Relaxed structures: amorphous Si44H38B18 at 1.761 g/cm³

A learned potential made each cell by melting and quenching, and DFT then relaxed it at 0 K.

A cell of the glass, at a fixed density (B25H53Si61), relaxed in r2SCAN+rVV10:
139
Lattice="12.4304 0 0 0 12.4304 0 0 0 12.4304" pbc="T T T"
Si 0.8 1.474 0.133
H 4.405 9.955 0.088
H 1.381 0.109 0.192
Si 5.808 5.94 0.177
B 2.995 4.697 0.288
Si 10.925 1.559 0.461
Si 8.064 6.346 0.479
B 11.375 8.232 0.546
B 0.42 9.236 0.549
H 10.854 10.793 0.483
H 7.576 1.792 0.615
H 0.234 7.907 0.588
B 4.615 4.358 0.737
H 2.139 4.165 0.921
B 6.793 0.945 0.986
H 1.493 2.332 1.113
Si 10.486 3.781 1.065
H 3.504 6.951 1.104
B 4.029 5.896 1.291
H 1.014 9.59 1.512
H 5.849 1.348 1.611
H 1.267 6.092 1.589
H 10.89 7.894 1.58
H 9.157 3.546 1.725
H 4.859 3.691 1.692
Si 8.249 9.797 1.822
Si 7.997 12.142 2.112
H 6.698 3.391 2.355
Si 10.197 0.526 2.454
B 11.501 4.888 2.475
B 0.599 5.906 2.548
H 5.507 8.225 2.528
H 9.56 9.506 2.476
H 4.143 5.703 2.58
H 5.034 11.77 2.587
H 12.343 6.955 2.721
Si 7.982 6.301 2.815
H 11.109 11.811 2.777
H 3.579 2.019 2.854
H 1.149 3.435 2.983
Si 6.892 8.361 3.058
B 0.515 4.356 3.394
H 3.418 10.841 3.366
H 11.688 4.005 3.491
Si 6.988 4.271 3.512
H 1.469 8.183 3.505
B 4.308 11.637 3.547
Si 10.084 5.693 3.646
B 0.738 7.304 3.83
Si 3.508 1.031 3.98
H 11.913 7.956 3.978
B 1.474 5.64 4.089
Si 3.501 5.839 4.112
H 3.843 7.286 4.209
H 2.057 0.99 4.343
Si 7.38 12.412 4.368
Si 9.025 3.807 4.538
Si 10.159 1.718 4.567
H 9.984 9.201 4.742
Si 5.19 4.503 5.041
H 2.467 10.664 5.057
Si 5.588 11.16 5.052
B 0.436 4.782 5.242
B 12.04 7.667 5.223
Si 6.84 9.151 5.23
H 0.057 0.572 5.432
B 8.565 0.968 5.549
B 0.826 6.508 5.5
B 11.819 1.535 5.736
Si 4.291 2.489 5.739
Si 11.233 5.85 5.748
H 11.901 8.686 5.809
Si 9.122 9.457 5.92
H 3.344 6.005 6.114
Si 0.579 3.045 6.212
Si 2.31 10.328 6.484
Si 8.169 4.473 6.614
Si 8.919 11.699 6.609
H 0.893 9.966 6.733
Si 2.263 6.724 6.941
Si 6.093 5.557 6.981
Si 5.831 7.935 6.958
Si 7.967 2.155 7.121
Si 2.623 3.002 7.321
Si 5.394 11.818 7.294
Si 5.761 1.656 7.356
H 10.294 12.07 7.401
Si 11.122 1.113 7.539
Si 3.609 8.614 7.513
Si 9.788 5.775 7.613
H 12.194 3.447 7.718
Si 9.322 8.069 7.887
Si 3.167 11.715 8.124
Si 7.417 11.179 8.335
Si 2.054 5.02 8.5
Si 7.254 8.854 8.583
H 0.676 9.62 8.787
Si 9.535 2.255 8.885
Si 2.751 1.388 8.988
Si 0.084 3.963 9.216
Si 5.298 5.234 9.245
H 0.443 11.587 9.411
Si 12.02 0.356 9.499
Si 4.922 1.977 9.461
Si 10.199 4.41 9.498
Si 3.602 9.963 9.548
Si 10.937 8.092 9.578
H 2.688 5.425 9.777
B 0.304 9.031 9.752
H 10.835 10.651 9.975
H 0.938 8.065 10.078
Si 0.964 2.043 10.296
B 4.9 3.695 10.329
H 2.513 9.429 10.365
H 5.588 0.931 10.528
Si 8.207 11.871 10.463
B 11.352 9.772 10.587
Si 10.06 0.837 10.731
H 3.597 3.88 10.735
Si 5.088 7.017 10.727
H 3.705 7.571 10.757
Si 6.66 8.718 10.794
H 8.6 10.558 11.069
Si 5.143 10.405 11.296
H 1.125 10.963 11.317
H 0.224 6.25 11.383
Si 11.23 6.686 11.425
B 0.459 9.987 11.372
B 10.386 8.655 11.571
Si 9.669 5.059 11.734
Si 6.338 12.411 11.732
B 5.771 4.01 11.786
B 4.07 3.403 11.852
H 2.64 5.463 11.86
H 3.84 2.24 12.035
H 6.756 3.369 11.98
H 1.234 9.062 11.969
Si 8.471 8.548 12.243
B 11.394 9.889 12.356

A cell of the glass, at a fixed density (B24H50Si59), relaxed in r2SCAN+rVV10:
133
Lattice="12.2863 0 0 0 12.2863 0 0 0 12.2863" pbc="T T T"
Si 5.945 9.334 0.114
H 8.854 9.701 0.09
H 4.095 5.871 0.383
Si 6.509 11.633 0.371
B 6.244 3.574 0.628
Si 0.485 4.595 0.563
H 8.819 6.716 0.644
Si 9.438 2.139 0.65
Si 3.032 2.043 0.771
B 1.947 8.776 0.838
Si 10.17 9.537 0.8
Si 0.865 1.028 0.889
H 6.202 2.41 0.969
Si 10.188 7.193 0.963
H 1.46 9.743 1.373
H 6.195 4.407 1.499
H 2.045 7.776 1.517
H 3.495 2.564 2.083
Si 6.305 8.302 2.229
H 7.587 7.556 2.333
H 5.156 7.379 2.387
Si 11.678 0.424 2.635
Si 9.874 11.077 2.581
Si 7.502 11.726 2.553
Si 10.535 2.459 2.802
H 8.288 4.082 2.79
Si 12.079 4.334 2.82
H 1.903 11.017 3.023
H 5.407 1.569 3.126
Si 10.876 6.404 3.071
H 3.529 9.466 3.186
H 2.855 0.521 3.275
H 5.866 5.697 3.517
H 0.579 8.772 3.514
Si 6.766 1.343 3.679
H 9.571 6.011 3.667
Si 6.104 10.151 3.67
B 2.604 11.71 3.697
H 1.696 2.738 3.781
B 4.048 10.338 3.819
H 2.203 4.734 3.948
Si 8.031 3.266 4.014
B 1.353 3.884 4.042
Si 11.85 8.136 4.417
B 9.923 2.727 4.743
B 5.963 5.538 4.687
Si 10.662 10.239 4.674
H 4.714 3.243 4.787
Si 12.27 12.096 4.813
H 6.583 0.869 5.09
H 9.951 3.888 5.092
H 8.329 6.593 5.096
H 3.776 10 5.098
B 3.513 11.318 5.058
H 9.029 2.1 5.305
H 3.479 6.056 5.339
H 1.423 6.634 5.281
B 5.295 4.072 5.421
B 7.049 4.321 5.363
B 1.895 11.912 5.44
H 5.611 7.975 5.514
B 7.411 6.032 5.601
B 4.548 5.719 5.731
H 4.35 11.919 5.654
H 8.879 0.143 5.822
Si 11.436 1.874 5.835
B 5.876 6.853 5.856
B 0.534 7.197 5.902
H 2.096 0.695 5.977
Si 0.856 3.53 5.999
Si 6.819 9.838 5.97
H 7.644 8.651 6.27
Si 9.07 11.023 6.286
H 10.56 5.336 6.542
Si 12.016 5.583 6.719
H 3.182 8.161 6.687
B 6.39 3.637 6.846
B 7.656 4.86 6.937
H 5.012 1.204 7.018
Si 1.732 8.336 7.01
Si 1.65 10.683 7.015
H 6.64 2.519 7.168
Si 4.497 4.365 7.268
B 6.942 6.449 7.251
H 8.728 4.557 7.359
B 5.214 6.277 7.359
H 0.138 10.954 7.611
Si 2.579 3.087 7.67
H 7.529 7.271 7.881
Si 5.326 10.134 7.897
H 4.462 7.014 7.994
Si 4.033 1.291 8.129
Si 10.838 1.382 8.07
B 6.304 4.999 8.077
Si 10.656 11.404 8.088
Si 7.561 10.849 8.368
Si 3.363 11.371 8.513
H 9.142 8.714 8.848
Si 8.658 0.696 8.904
Si 0.274 5.469 9.152
Si 1.527 7.503 9.25
Si 5.219 8.104 9.168
H 6.468 4.88 9.258
H 11.434 8.515 9.25
H 0.626 9.951 9.357
H 9.932 6.502 9.515
B 8.435 9.439 9.511
Si 1.465 3.491 9.671
B 10.66 5.613 9.85
B 0.097 8.983 9.828
Si 0.037 1.594 9.898
H 10.234 4.496 9.971
Si 5.113 1.992 10.132
Si 7.45 2.089 10.232
Si 9.662 10.842 10.217
Si 3.502 7.291 10.53
Si 7.116 8.347 10.548
Si 3.13 11.17 10.845
H 7.581 6.996 10.973
Si 0.939 12.014 11.227
Si 5.023 3.999 11.44
Si 11.636 10.278 11.355
H 8.546 4.964 11.458
B 3.836 5.553 11.526
Si 8.445 0.303 11.584
Si 11.7 6.287 11.614
Si 0.799 8.166 11.58
Si 2.458 4.007 11.73
Si 4.505 0.529 11.891
Si 7.993 3.662 11.905
H 11.627 3.836 11.941
Si 11.538 2.239 11.974
Si 3.579 9.141 11.978

A cell of the glass, at a fixed density (B25H53Si61), relaxed in r2SCAN+rVV10:
139
Lattice="12.4304 0 0 0 12.4304 0 0 0 12.4304" pbc="T T T"
H 9.413 2.478 0.026
Si 8.034 3.05 0.022
H 5.111 6.563 0.09
H 8.582 9.001 0.102
H 0.221 3.208 0.188
B 7.664 5.058 0.233
H 7.783 11.925 0.315
H 10.329 7.202 0.435
H 12.253 4.939 0.628
H 3.451 9.792 0.767
H 1.726 10.967 0.76
B 7.473 8.899 0.877
B 0.641 11.767 0.891
H 3.372 12.121 0.99
Si 4.66 3.199 1.263
H 7.44 7.785 1.315
Si 4.625 9.038 1.277
H 10.678 10.073 1.264
H 7.542 5.361 1.409
B 1.253 0.91 1.512
H 7.697 9.801 1.648
B 2.22 11.861 1.585
Si 3.2 1.321 1.733
Si 1.112 7.589 1.871
Si 6.849 2.645 1.979
H 1.97 4.421 1.967
Si 11.666 10.878 2.034
Si 3.441 7.153 2.273
H 0.659 1.273 2.489
Si 3.342 4.764 2.452
H 2.443 11.315 2.616
H 9.503 7.708 2.692
H 0.446 3.498 3.064
Si 8.573 3.505 3.318
H 6.471 5.537 3.299
Si 10.386 12.326 3.445
Si 0.327 9.324 3.463
Si 5.18 9.707 3.483
Si 6.432 0.994 3.588
Si 8.108 11.845 3.724
Si 4.086 0.811 3.817
Si 10.542 2.23 3.785
Si 0.28 6.643 3.802
B 12.22 3.293 4.045
Si 9.165 8.223 4.045
H 1.516 9.945 4.136
Si 7.37 9.723 4.247
Si 4.451 7.704 4.323
Si 6.227 6.259 4.58
Si 3.257 4.395 4.822
Si 11.367 4.988 4.843
Si 4.151 11.251 4.859
Si 9.084 4.882 5.066
Si 11.047 9.173 5.133
Si 3.046 2.137 5.387
Si 0.703 2.204 5.499
Si 1.697 6.04 5.593
Si 7.327 1.461 5.688
Si 8.164 6.896 5.662
Si 10.6 11.478 5.651
Si 9.332 2.622 5.766
H 2.369 9.036 5.855
Si 5.097 5.02 6.153
Si 3.363 7.398 6.337
H 11.451 8.36 6.315
Si 7.358 9.677 6.591
Si 8.361 11.783 6.567
Si 12.131 0.496 6.754
Si 12.421 5.241 6.967
Si 3.081 11.011 6.978
Si 6.129 3.074 7.067
B 2.429 9.128 7.077
B 8.29 8.003 7.332
Si 4.273 1.762 7.399
H 1.343 8.982 7.547
H 9.457 8.205 7.562
Si 0.701 3.21 7.65
B 4.533 6.311 7.705
H 5.647 6.651 8.038
Si 5.616 9.851 8.097
Si 9.412 2.448 8.153
H 11.452 5.977 8.163
Si 1.516 12.376 8.155
H 7.643 7.589 8.261
Si 3.84 8.36 8.436
H 3.927 5.632 8.496
Si 4.806 12.137 8.522
Si 8.71 0.271 8.655
Si 11.558 1.88 8.672
Si 2.428 2.119 8.691
H 12.384 8.675 8.69
H 1.947 6.347 8.838
Si 7.551 3.632 8.866
H 7.707 5.106 8.973
H 9.763 11.899 9.347
B 11.869 6.261 9.398
H 6.424 9.797 9.352
B 12.39 7.905 9.588
H 0.137 10.636 9.641
H 3.811 12.004 9.625
B 1.129 6.534 9.68
Si 6.708 0.26 9.866
H 9.823 7.799 9.905
B 0.877 11.554 9.86
H 0.563 4.046 10.194
B 10.854 7.38 10.311
H 6.149 6.342 10.387
B 3.226 8.555 10.382
B 0.3 5.176 10.479
Si 12.195 0.676 10.596
H 3.532 9.696 10.636
H 1.826 11.313 10.569
Si 6.65 2.457 10.686
H 7.819 8.472 10.715
H 1.964 8.883 10.695
H 10.171 4.88 10.823
B 11.058 5.674 10.845
B 1.216 7.846 10.821
Si 2.868 2.355 10.957
H 3.737 7.729 11.075
H 3.592 1.059 11.223
B 11.995 8.405 11.248
H 10.901 0.296 11.255
H 5.549 9.041 11.343
Si 4.76 3.675 11.406
B 1.431 6.178 11.411
H 11.742 9.538 11.5
B 7.687 9.231 11.614
Si 7.262 11.17 11.565
Si 5.979 5.669 11.705
H 2.486 5.76 11.79
B 11.158 7.029 12.025
B 12.298 5.675 12.125
Si 0.916 1.976 12.208
H 8.606 5.61 12.152
H 0.341 11.644 12.179
B 6.081 9.457 12.329
B 0.456 7.335 12.372
H 5.823 10.766 12.405

A cell of the glass, at a fixed density (B25H53Si61), relaxed in r2SCAN+rVV10:
139
Lattice="12.4304 0 0 0 12.4304 0 0 0 12.4304" pbc="T T T"
H 0.565 3.709 0.301
B 2.714 10.268 0.265
Si 9.758 2.959 0.473
B 8.21 9.743 0.508
B 3.899 11.357 0.65
H 2.362 7.417 0.732
Si 11.943 10.437 0.875
H 2.226 1.478 1.439
H 4.501 1.708 1.369
Si 5.525 6.741 1.512
Si 12.237 0.199 1.63
Si 8.806 8.235 1.602
H 5.667 3.755 1.701
H 4.525 5.663 1.699
Si 7.748 6.115 1.731
H 3.894 11.996 1.704
Si 10.992 7.319 1.764
H 9.781 2.997 1.952
Si 2.268 11.231 1.982
B 1.756 0.727 2.243
B 8.125 10.262 2.227
Si 8.693 12.242 2.2
Si 5.187 2.529 2.4
Si 0.123 8.843 2.436
H 5.624 11.521 2.374
H 1.512 8.332 2.514
H 11.396 4.33 2.582
H 2.697 4.804 2.679
H 0.958 1.25 2.999
Si 5.085 8.408 3.067
Si 6.312 10.42 3.103
Si 7.113 1.405 3.182
H 3.602 8.543 3.186
H 2.474 10.457 3.228
Si 10.905 5.546 3.29
Si 10.638 0.43 3.395
H 10.158 3.071 3.751
Si 8.612 5.419 3.823
Si 9.2 9.374 3.84
B 2.938 4.711 3.852
H 0.943 3.293 3.994
H 3.899 12.199 4.024
Si 2.773 0.77 4.063
Si 8.486 3.016 4.142
H 3.977 5.209 4.218
H 1.57 6.481 4.174
Si 3.837 2.836 4.348
Si 11.526 9.435 4.429
B 10.301 2.07 4.515
B 1.772 3.783 4.719
B 1.809 5.587 5.02
Si 8.207 7.488 5.004
Si 5.869 7.697 5.114
H 11.203 2.453 5.204
Si 12.295 5.863 5.155
Si 11.641 11.651 5.195
Si 6.394 11.185 5.423
Si 6.585 1.218 5.523
H 5.314 6.382 5.525
Si 1.357 0.011 5.788
H 1.808 3.341 5.833
H 3.616 9.662 5.785
Si 8.591 10.49 5.805
B 5.136 2.65 5.927
H 5.797 3.679 5.909
H 11.484 4.363 6.013
H 2.357 6.025 5.996
Si 8.933 1.783 6.222
Si 11.681 7.919 6.211
Si 5.002 9.515 6.322
H 9.052 5.531 6.375
H 2.02 11.333 6.533
H 1.17 1.117 6.77
Si 9.411 8.466 6.803
Si 9.943 12.056 6.865
B 11.021 4.241 7.163
H 2.109 9.031 7.174
B 9.478 4.997 7.343
B 9.564 3.212 7.532
Si 4.109 2.651 7.643
H 2.766 3.279 7.601
H 6.402 6.245 7.639
H 4.412 5.973 7.817
Si 1.002 8.266 7.798
H 11.636 1.755 8.055
H 7.293 4.079 8.132
B 11.142 2.825 8.243
H 1.514 6.941 8.227
H 0.851 4.557 8.339
B 5.48 6.559 8.333
B 12.122 4.319 8.443
B 10.869 5.578 8.369
H 11.39 6.649 8.376
H 8.512 6.885 8.404
Si 5.131 8.535 8.431
H 4.882 4.065 8.503
B 8.431 4.193 8.499
H 7.062 2.278 8.553
B 9.069 5.882 8.737
H 3.188 11.132 8.773
Si 7.597 11.71 8.85
B 4.424 5.176 8.906
Si 9.299 9.385 8.933
B 9.591 11.512 8.864
H 12.049 10.684 8.994
Si 6.335 1.167 9.182
B 4.363 1.475 9.228
H 3.281 5.216 9.243
B 9.562 2.978 9.268
H 4.006 8.922 9.34
Si 7.004 9.552 9.389
Si 0.156 9.44 9.636
Si 3.469 12.251 9.71
H 1.62 0.304 9.757
H 9.125 1.993 9.776
H 9.692 5.992 9.79
Si 11.18 3.855 10.049
H 4.192 2.174 10.21
Si 7.853 5.116 10.252
Si 5.718 5.929 10.277
Si 10.666 8.53 10.639
Si 10.251 12.132 10.786
H 2.246 7.919 10.864
B 1.708 12.403 10.955
Si 6.704 1.013 11.509
Si 1.064 10.472 11.546
H 12.061 5.83 11.553
B 3.077 11.679 11.611
Si 12.293 0.663 11.702
Si 6.642 9.541 11.704
Si 5.249 7.637 11.84
Si 5.321 11.547 11.776
H 6.013 2.224 12.039
Si 11.935 2.953 12.016
Si 10.849 6.587 11.987
Si 2.983 8.271 12.112
Si 9.97 10.194 12.099
Si 8.955 5.121 12.318
Si 8.862 0.812 12.406

A cell of the glass, at a fixed density (B25H53Si61), relaxed in r2SCAN+rVV10:
139
Lattice="12.4304 0 0 0 12.4304 0 0 0 12.4304" pbc="T T T"
Si 0.95 4.903 0.03
H 5.269 10.622 0.017
H 7.049 8.979 0.085
H 7.579 11.355 0.053
Si 3.988 7.354 0.245
Si 10.863 2.96 0.301
B 1.781 9.673 0.32
H 11.595 0.166 0.424
Si 5.2 5.415 0.358
H 10.667 7.786 0.487
Si 6.624 10.328 0.546
B 11.558 8.7 0.631
B 12.024 11.492 0.569
Si 0.708 2.612 0.681
H 8.004 2.294 0.867
Si 10.546 6.111 0.941
B 1.297 11.208 1.019
Si 1.871 6.743 1.124
B 0.794 8.385 1.054
H 4.584 8.406 1.127
H 2.1 12.088 1.115
B 11.026 10.246 1.302
Si 8.285 5.943 1.49
H 9.922 10.504 1.659
B 1.293 9.74 2.006
H 9.148 8.903 2.087
Si 4.873 1.965 2.227
B 12.102 9.147 2.234
B 12.429 10.902 2.205
Si 10.306 3.285 2.546
Si 4.878 4.722 2.582
H 10.079 0.149 2.928
Si 1.35 2.054 2.886
Si 8.607 7.788 2.884
Si 6.424 10.49 2.871
Si 11.479 5.36 2.961
H 2.099 9.344 2.986
Si 8.312 4.25 3.162
Si 1.337 5.802 3.184
H 11.787 8.588 3.239
H 12.303 11.547 3.202
Si 3.203 0.726 3.324
H 7.355 11.565 3.339
Si 2.751 3.944 3.418
Si 6.334 3.075 3.612
Si 4.362 11.12 3.741
Si 10.282 1.321 3.814
Si 5.475 6.632 4.011
Si 6.882 8.597 4.189
Si 10.144 6.748 4.319
Si 2.977 9.407 4.462
H 9.154 1.432 4.782
Si 12.344 1.555 4.817
H 10.967 7.619 5.202
Si 8.779 5.179 5.312
Si 1.973 6.077 5.367
H 8.886 10.599 5.359
Si 3.865 7.433 5.538
H 6.307 0.326 5.594
Si 3.162 1.085 5.657
Si 3.288 3.419 5.666
Si 6.572 5.675 5.789
Si 4.98 12.107 5.775
Si 5.622 3.562 5.888
H 6.085 9.937 5.956
Si 1.102 0.058 6.213
H 9.72 8.972 6.219
B 6.925 9.107 6.214
B 8.632 9.738 6.15
Si 1.711 10.228 6.196
H 10.826 4.157 6.67
Si 11.957 2.94 6.791
H 8.236 0.527 6.909
B 9.445 4.196 6.928
Si 1.473 4.361 6.858
H 0.132 7.545 6.92
H 9.105 3.047 6.955
H 2.983 10.44 6.975
H 4.968 11.258 6.978
Si 5.925 7.501 7.059
B 9.601 9.279 7.53
B 7.881 10.02 7.603
Si 0.686 8.703 7.71
Si 6.125 2.775 8.047
H 9.507 8.175 7.999
Si 7.815 12.008 7.968
H 3.455 0.57 8.186
Si 12.305 12.334 8.189
H 6.242 12.356 8.15
B 11.352 1.703 8.294
H 5.092 9.814 8.273
H 10.162 1.761 8.416
H 7.44 3.429 8.395
Si 11.235 10.177 8.452
H 7.691 9.413 8.612
Si 2.53 5.156 8.732
Si 9.181 5.011 8.841
B 5.908 0.955 8.894
Si 2.443 7.492 8.901
H 11.85 4.581 9.005
B 4.248 0.556 9.096
Si 4.816 4.494 9.101
H 10.823 6.322 9.229
H 8.56 12.309 9.21
Si 5.93 6.555 9.258
H 11.765 2.235 9.453
H 3.85 1.706 9.585
B 10.961 5.139 9.602
Si 4.977 10.082 9.738
H 2.547 11.176 9.659
B 12.293 1.052 9.817
H 6.54 0.935 9.916
H 11.289 9.323 9.857
B 7.782 6.055 9.99
H 10.354 11.158 9.963
B 3.645 11.507 10.007
H 6.355 10.365 10.221
H 8.456 7.031 10.259
Si 4.297 7.935 10.359
H 11.463 0.534 10.514
H 9.432 9.461 10.492
B 10.469 10.074 10.551
Si 2.042 3.976 10.709
H 8.031 2.16 10.884
H 0.58 8.25 10.922
H 1.035 11.27 10.861
Si 3.499 0.796 10.972
Si 1.351 1.741 10.977
Si 4.243 3.929 11.346
H 3.62 11.49 11.295
Si 11.246 4.986 11.541
Si 7.344 5.187 11.866
B 0.409 8.972 11.875
B 0.69 10.724 11.851
B 11.456 10.11 11.974
H 10.118 1.853 12.081
Si 7.342 2.767 12.051
Si 5.102 1.951 12.303
H 2.905 9.498 12.398
